Relaxed structures: Cu10Sb3 with Ag on 4 of 20 Cu sites

The cell and atoms relaxed within their starting symmetry. The learned potential PET-MAD chose the sites of any additives.

The crystal (Ag4Cu16Sb6), relaxed in r2SCAN:
{"group": "Pm", "cell": {"a": 10.024, "b": 4.246, "c": 10.335, "beta": 111.02}, "sites": [["Ag", "1a", 0.6674, 0, 0.1419], ["Ag", "1a", 0.7788, 0, 0.451], ["Ag", "1b", 0.0977, 0.5, 0.108], ["Ag", "1b", 0.8122, 0.5, 0.0191], ["Cu", "1a", 0.0682, 0, 0.4924], ["Cu", "1a", 0.2287, 0, 0.0798], ["Cu", "1a", 0.3353, 0, 0.6611], ["Cu", "1a", 0.3815, 0, 0.921], ["Cu", "1a", 0.496, 0, 0.2939], ["Cu", "1a", 0.5563, 0, 0.5624], ["Cu", "1a", 0.9519, 0, 0.9552], ["Cu", "1a", 0.9955, 0, 0.2076], ["Cu", "1b", 0.0138, 0.5, 0.6036], ["Cu", "1b", 0.2293, 0.5, 0.5135], ["Cu", "1b", 0.2763, 0.5, 0.7671], ["Cu", "1b", 0.4524, 0.5, 0.4222], ["Cu", "1b", 0.4846, 0.5, 0.6784], ["Cu", "1b", 0.5263, 0.5, 0.9364], ["Cu", "1b", 0.6427, 0.5, 0.3056], ["Cu", "1b", 0.962, 0.5, 0.8304], ["Sb", "1a", 0.1017, 0, 0.7771], ["Sb", "1a", 0.2745, 0, 0.3771], ["Sb", "1a", 0.6316, 0, 0.8496], ["Sb", "1b", 0.3924, 0.5, 0.1074], ["Sb", "1b", 0.7271, 0.5, 0.6106], ["Sb", "1b", 0.9158, 0.5, 0.3276]]}
